Relaxed structures from a DFT study of SiHCl adsorbed on Co/Si-terminated CoSi(100)

They can include metastable forms and reference structures, such as a clean host or a free molecule. Learned potentials proposed many of the starting structures, and made any amorphous part.

A slab (ClCo48HSi49), relaxed in rev-vdW-DF2 with the first 48 atoms held:
99
Lattice="12.4992 0 0 -3.1248 9.3744 0 0 0 25" pbc="T T F"
Co 0 2.219 6
Co 6.25 2.219 6
Co 3.125 5.344 6
Co 9.374 5.344 6
Co 0 8.469 6
Co 6.25 8.469 6
Si 0.983 0 6.055
Si 7.232 0 6.055
Si 4.107 3.125 6.055
Si 10.357 3.125 6.055
Si 0.983 6.25 6.055
Si 7.232 6.25 6.055
Si 4.687 0.58 6.874
Si 10.937 0.58 6.874
Co 2.468 1.562 6.929
Co 8.718 1.562 6.929
Si 1.562 3.704 6.874
Si 7.812 3.704 6.874
Co -0.657 4.687 6.929
Co 5.593 4.687 6.929
Si -1.562 6.829 6.874
Si 4.687 6.829 6.874
Co 2.468 7.812 6.929
Co 8.718 7.812 6.929
Co 4.687 2.468 8.21
Co 10.937 2.468 8.21
Co 1.562 5.593 8.21
Co 7.812 5.593 8.21
Co -1.562 8.718 8.21
Co 4.687 8.718 8.21
Si 0.58 1.562 8.264
Si 6.829 1.562 8.264
Si 3.704 4.687 8.264
Si 9.954 4.687 8.264
Si 0.58 7.812 8.264
Si 6.829 7.812 8.264
Co 5.344 0 9.139
Co 11.594 0 9.139
Si 3.125 0.983 9.084
Si 9.374 0.983 9.084
Co 2.219 3.125 9.139
Co 8.469 3.125 9.139
Si 0 4.107 9.084
Si 6.25 4.107 9.084
Co -0.906 6.25 9.139
Co 5.344 6.25 9.139
Si 3.125 7.232 9.084
Si 9.374 7.232 9.084
Co 0.011 2.232 10.432
Co 6.261 2.209 10.427
Co 3.138 5.34 10.421
Co 9.389 5.337 10.429
Co 0.01 8.465 10.427
Co 6.257 8.466 10.421
Si 0.981 0.012 10.479
Si 4.106 3.12 10.494
Si 10.36 3.129 10.501
Si 7.228 6.242 10.484
Si 0.988 6.25 10.489
Si 4.112 9.372 10.498
Si 4.691 0.566 11.306
Si 10.954 0.569 11.312
Co 2.476 1.538 11.317
Co 8.747 1.522 11.328
Si 1.574 3.711 11.305
Si 7.821 3.671 11.303
Co 5.606 4.654 11.308
Si -1.55 6.822 11.306
Si 4.696 6.818 11.301
Co 2.499 7.785 11.303
Co 8.722 7.802 11.292
Co -0.649 4.695 11.353
Co 4.728 2.481 12.61
Co 10.969 2.482 12.623
Co 1.613 5.622 12.614
Co 7.833 5.574 12.594
Co -1.485 8.73 12.616
Co 4.75 8.737 12.625
Si 6.852 1.534 12.842
Si 0.586 1.611 12.804
Si 0.629 7.776 12.807
Si 9.987 4.638 12.852
Si 3.736 4.669 12.851
Si 6.863 7.803 12.851
Co 8.464 3.047 13.419
Co 2.198 3.091 13.412
Co 5.344 6.195 13.395
Si 9.36 7.106 13.365
Co 2.207 9.313 13.408
Si 3.213 0.94 13.49
Si 9.51 0.921 13.504
Si 6.332 4.048 13.469
Si 0.09 4.107 13.508
Co -0.967 6.23 13.52
Si 3.227 7.195 13.473
Co 8.563 9.271 13.472
Si -2.105 8.995 14.812
Cl -1.123 7.149 15.72
H 1.533 0.592 15.84

A slab (ClCo48HSi49), relaxed in rev-vdW-DF2 with the first 48 atoms held:
99
Lattice="12.4992 0 0 -3.1248 9.3744 0 0 0 25" pbc="T T F"
Co 0 2.219 6
Co 6.25 2.219 6
Co 3.125 5.344 6
Co 9.374 5.344 6
Co 0 8.469 6
Co 6.25 8.469 6
Si 0.983 0 6.055
Si 7.232 0 6.055
Si 4.107 3.125 6.055
Si 10.357 3.125 6.055
Si 0.983 6.25 6.055
Si 7.232 6.25 6.055
Si 4.687 0.58 6.874
Si 10.937 0.58 6.874
Co 2.468 1.562 6.929
Co 8.718 1.562 6.929
Si 1.562 3.704 6.874
Si 7.812 3.704 6.874
Co -0.657 4.687 6.929
Co 5.593 4.687 6.929
Si -1.562 6.829 6.874
Si 4.687 6.829 6.874
Co 2.468 7.812 6.929
Co 8.718 7.812 6.929
Co 4.687 2.468 8.21
Co 10.937 2.468 8.21
Co 1.562 5.593 8.21
Co 7.812 5.593 8.21
Co -1.562 8.718 8.21
Co 4.687 8.718 8.21
Si 0.58 1.562 8.264
Si 6.829 1.562 8.264
Si 3.704 4.687 8.264
Si 9.954 4.687 8.264
Si 0.58 7.812 8.264
Si 6.829 7.812 8.264
Co 5.344 0 9.139
Co 11.594 0 9.139
Si 3.125 0.983 9.084
Si 9.374 0.983 9.084
Co 2.219 3.125 9.139
Co 8.469 3.125 9.139
Si 0 4.107 9.084
Si 6.25 4.107 9.084
Co -0.906 6.25 9.139
Co 5.344 6.25 9.139
Si 3.125 7.232 9.084
Si 9.374 7.232 9.084
Co 0.007 2.21 10.425
Co 6.264 2.219 10.421
Co 3.142 5.338 10.431
Co 9.391 5.343 10.432
Co 0.01 8.462 10.423
Co 6.258 8.473 10.436
Si 7.235 0.003 10.5
Si 4.106 3.12 10.487
Si 10.362 3.118 10.491
Si 0.99 6.248 10.49
Si 7.236 6.266 10.47
Si -2.145 9.373 10.493
Si 4.694 0.55 11.3
Si 10.93 0.574 11.316
Co 2.479 1.531 11.312
Co 8.717 1.571 11.342
Si 1.569 3.69 11.303
Si 7.836 3.709 11.283
Co -0.62 4.658 11.298
Co 5.613 4.68 11.307
Si -1.553 6.824 11.305
Si 4.708 6.812 11.336
Co 2.495 7.776 11.312
Co 8.735 7.789 11.316
Co 4.706 2.447 12.594
Co 10.964 2.482 12.624
Co 1.619 5.616 12.614
Co 7.884 5.614 12.619
Co -1.521 8.741 12.611
Co 4.732 8.734 12.627
Si 0.594 1.541 12.84
Si 3.721 4.663 12.836
Si 10.043 4.653 12.792
Si 0.607 7.796 12.839
Si 6.842 7.807 12.807
Si 6.881 1.51 12.88
Co 2.205 3.065 13.405
Si 6.26 3.938 13.352
Co -0.907 6.2 13.4
Co 2.217 9.304 13.407
Co 8.433 9.327 13.423
Si 3.209 0.922 13.475
Si 9.436 0.988 13.532
Co 8.424 3.167 13.491
Si 0.096 4.077 13.48
Co 5.391 6.103 13.499
Si 3.236 7.185 13.475
Si 9.471 7.206 13.496
Si 8.13 5.015 14.805
Cl 6.291 5.881 15.751
H 9.11 5.442 15.859

A slab (ClCo48HSi49), relaxed in rev-vdW-DF2 with the first 48 atoms held:
99
Lattice="12.4992 0 0 -3.1248 9.3744 0 0 0 25" pbc="T T F"
Co 0 2.219 6
Co 6.25 2.219 6
Co 3.125 5.344 6
Co 9.374 5.344 6
Co 0 8.469 6
Co 6.25 8.469 6
Si 0.983 0 6.055
Si 7.232 0 6.055
Si 4.107 3.125 6.055
Si 10.357 3.125 6.055
Si 0.983 6.25 6.055
Si 7.232 6.25 6.055
Si 4.687 0.58 6.874
Si 10.937 0.58 6.874
Co 2.468 1.562 6.929
Co 8.718 1.562 6.929
Si 1.562 3.704 6.874
Si 7.812 3.704 6.874
Co -0.657 4.687 6.929
Co 5.593 4.687 6.929
Si -1.562 6.829 6.874
Si 4.687 6.829 6.874
Co 2.468 7.812 6.929
Co 8.718 7.812 6.929
Co 4.687 2.468 8.21
Co 10.937 2.468 8.21
Co 1.562 5.593 8.21
Co 7.812 5.593 8.21
Co -1.562 8.718 8.21
Co 4.687 8.718 8.21
Si 0.58 1.562 8.264
Si 6.829 1.562 8.264
Si 3.704 4.687 8.264
Si 9.954 4.687 8.264
Si 0.58 7.812 8.264
Si 6.829 7.812 8.264
Co 5.344 0 9.139
Co 11.594 0 9.139
Si 3.125 0.983 9.084
Si 9.374 0.983 9.084
Co 2.219 3.125 9.139
Co 8.469 3.125 9.139
Si 0 4.107 9.084
Si 6.25 4.107 9.084
Co -0.906 6.25 9.139
Co 5.344 6.25 9.139
Si 3.125 7.232 9.084
Si 9.374 7.232 9.084
Co 0.01 2.216 10.424
Co 6.258 2.209 10.421
Co 3.135 5.344 10.423
Co 9.39 5.353 10.425
Co 0.01 8.466 10.428
Co 6.266 8.46 10.427
Si 0.984 0.002 10.491
Si 4.105 3.125 10.49
Si 10.359 3.128 10.482
Si 0.984 6.254 10.494
Si 7.231 6.253 10.492
Si 4.111 9.368 10.493
Si 4.693 0.57 11.305
Si 10.949 0.567 11.309
Co 2.488 1.543 11.312
Co 8.74 1.526 11.305
Si 1.564 3.713 11.295
Si 7.815 3.669 11.295
Co -0.647 4.678 11.313
Co 5.601 4.66 11.307
Si -1.548 6.83 11.309
Si 4.694 6.819 11.304
Co 2.493 7.787 11.311
Co 8.739 7.801 11.373
Co 4.734 2.495 12.604
Co 10.972 2.479 12.597
Co 7.813 5.546 12.588
Co 1.598 5.618 12.62
Co 4.747 8.743 12.618
Co -1.454 8.756 12.646
Si 6.858 1.546 12.832
Si 0.594 1.61 12.774
Si 10.007 4.609 12.844
Si 3.731 4.679 12.848
Si 0.647 7.791 12.855
Si 6.856 7.798 12.852
Co 8.463 3.043 13.415
Co 2.195 3.093 13.399
Co -0.951 6.245 13.443
Co 5.335 6.199 13.402
Si 9.351 6.946 13.441
Co 2.223 9.33 13.41
Si 9.479 0.942 13.476
Si 3.239 0.975 13.487
Si 6.321 4.044 13.476
Si 0.072 4.1 13.498
Si 3.225 7.203 13.481
Co 8.533 9.323 13.502
Si -2.226 8.641 14.707
H 11.934 0.199 15.043
Cl -1.443 8.705 16.607

A slab (ClCo48HSi49), relaxed in rev-vdW-DF2 with the first 48 atoms held:
99
Lattice="12.4992 0 0 -3.1248 9.3744 0 0 0 25" pbc="T T F"
Co 0 2.219 6
Co 6.25 2.219 6
Co 3.125 5.344 6
Co 9.374 5.344 6
Co 0 8.469 6
Co 6.25 8.469 6
Si 0.983 0 6.055
Si 7.232 0 6.055
Si 4.107 3.125 6.055
Si 10.357 3.125 6.055
Si 0.983 6.25 6.055
Si 7.232 6.25 6.055
Si 4.687 0.58 6.874
Si 10.937 0.58 6.874
Co 2.468 1.562 6.929
Co 8.718 1.562 6.929
Si 1.562 3.704 6.874
Si 7.812 3.704 6.874
Co -0.657 4.687 6.929
Co 5.593 4.687 6.929
Si -1.562 6.829 6.874
Si 4.687 6.829 6.874
Co 2.468 7.812 6.929
Co 8.718 7.812 6.929
Co 4.687 2.468 8.21
Co 10.937 2.468 8.21
Co 1.562 5.593 8.21
Co 7.812 5.593 8.21
Co -1.562 8.718 8.21
Co 4.687 8.718 8.21
Si 0.58 1.562 8.264
Si 6.829 1.562 8.264
Si 3.704 4.687 8.264
Si 9.954 4.687 8.264
Si 0.58 7.812 8.264
Si 6.829 7.812 8.264
Co 5.344 0 9.139
Co 11.594 0 9.139
Si 3.125 0.983 9.084
Si 9.374 0.983 9.084
Co 2.219 3.125 9.139
Co 8.469 3.125 9.139
Si 0 4.107 9.084
Si 6.25 4.107 9.084
Co -0.906 6.25 9.139
Co 5.344 6.25 9.139
Si 3.125 7.232 9.084
Si 9.374 7.232 9.084
Co 0.014 2.217 10.428
Co 6.251 2.217 10.431
Co 9.385 5.338 10.421
Co 3.137 5.35 10.435
Co 0.011 8.467 10.419
Co 6.265 8.46 10.417
Si 0.982 0.002 10.486
Si 7.233 -0.001 10.485
Si 4.102 3.123 10.5
Si 10.36 3.128 10.487
Si 7.232 6.246 10.491
Si 0.988 6.258 10.501
Si 4.677 0.576 11.325
Si 10.939 0.566 11.299
Co 2.492 1.542 11.328
Co 8.749 1.534 11.289
Si 1.573 3.708 11.308
Si 7.818 3.696 11.297
Co 5.609 4.65 11.325
Co -0.634 4.661 11.31
Si -1.554 6.802 11.294
Si 4.7 6.815 11.303
Co 8.734 7.786 11.307
Co 2.471 7.822 11.352
Co 10.968 2.495 12.603
Co 1.609 5.637 12.626
Co 7.86 5.612 12.602
Co -1.554 8.692 12.593
Co 4.757 8.729 12.591
Co 4.756 2.456 12.681
Si 6.912 1.527 12.786
Si 0.564 1.579 12.809
Si 3.733 4.687 12.845
Si 9.985 4.673 12.847
Si 6.867 7.794 12.842
Si 0.611 7.8 12.858
Co 2.193 3.098 13.406
Co 8.463 3.07 13.395
Co -0.913 6.195 13.407
Co 5.347 6.197 13.409
Co 8.458 9.325 13.401
Si 2.898 0.88 13.531
Si 9.47 0.948 13.473
Si 0.094 4.084 13.478
Si 6.359 4.071 13.488
Si 3.244 7.193 13.5
Si 9.452 7.176 13.471
Co 2.298 9.301 13.512
Si 4.67 1.616 14.754
H 5.564 0.155 15.076
Cl 4.821 2.395 16.651

A slab (ClCo48HSi49), relaxed in rev-vdW-DF2 with the first 48 atoms held:
99
Lattice="12.4992 0 0 -3.1248 9.3744 0 0 0 25" pbc="T T F"
Co 0 2.219 6
Co 6.25 2.219 6
Co 3.125 5.344 6
Co 9.374 5.344 6
Co 0 8.469 6
Co 6.25 8.469 6
Si 0.983 0 6.055
Si 7.232 0 6.055
Si 4.107 3.125 6.055
Si 10.357 3.125 6.055
Si 0.983 6.25 6.055
Si 7.232 6.25 6.055
Si 4.687 0.58 6.874
Si 10.937 0.58 6.874
Co 2.468 1.562 6.929
Co 8.718 1.562 6.929
Si 1.562 3.704 6.874
Si 7.812 3.704 6.874
Co -0.657 4.687 6.929
Co 5.593 4.687 6.929
Si -1.562 6.829 6.874
Si 4.687 6.829 6.874
Co 2.468 7.812 6.929
Co 8.718 7.812 6.929
Co 4.687 2.468 8.21
Co 10.937 2.468 8.21
Co 1.562 5.593 8.21
Co 7.812 5.593 8.21
Co -1.562 8.718 8.21
Co 4.687 8.718 8.21
Si 0.58 1.562 8.264
Si 6.829 1.562 8.264
Si 3.704 4.687 8.264
Si 9.954 4.687 8.264
Si 0.58 7.812 8.264
Si 6.829 7.812 8.264
Co 5.344 0 9.139
Co 11.594 0 9.139
Si 3.125 0.983 9.084
Si 9.374 0.983 9.084
Co 2.219 3.125 9.139
Co 8.469 3.125 9.139
Si 0 4.107 9.084
Si 6.25 4.107 9.084
Co -0.906 6.25 9.139
Co 5.344 6.25 9.139
Si 3.125 7.232 9.084
Si 9.374 7.232 9.084
Co 0.015 2.228 10.407
Co 6.263 2.217 10.425
Co 3.134 5.338 10.426
Co 9.385 5.357 10.427
Co 0.025 8.455 10.413
Co 6.263 8.467 10.426
Si 4.106 3.126 10.495
Si 10.355 3.138 10.479
Si 0.986 6.228 10.504
Si 7.231 6.262 10.506
Si -2.132 9.366 10.465
Si 4.11 9.366 10.496
Si 4.703 0.556 11.303
Si 10.936 0.572 11.318
Co 2.508 1.523 11.28
Co 8.725 1.539 11.304
Si 7.813 3.703 11.302
Co -0.65 4.671 11.331
Co 5.599 4.659 11.319
Si -1.556 6.827 11.301
Si 4.693 6.813 11.308
Co 2.491 7.772 11.313
Co 8.72 7.826 11.344
Si 1.57 3.671 11.351
Co 4.739 2.473 12.605
Co 10.972 2.496 12.56
Co 1.578 5.558 12.626
Co 7.851 5.624 12.617
Co -1.492 8.749 12.569
Co 4.751 8.733 12.619
Si 0.607 1.544 12.68
Si 6.864 1.543 12.841
Si 9.97 4.693 12.839
Si 0.624 7.781 12.847
Si 3.712 4.625 12.895
Si 6.882 7.812 12.906
Co 8.463 3.08 13.405
Co 5.332 6.193 13.405
Co -0.947 6.261 13.409
Co 2.235 9.304 13.405
Si 3.248 0.894 13.489
Si 9.468 0.973 13.462
Co 2.259 2.917 13.488
Si 6.344 4.069 13.47
Si 3.217 7.165 13.47
Si 9.466 7.239 13.486
Co 8.51 9.37 13.516
Si -0.052 4.146 13.626
Si 0.974 2.771 15.267
Cl -0.209 0.942 15.676
H 1.044 3.255 16.684
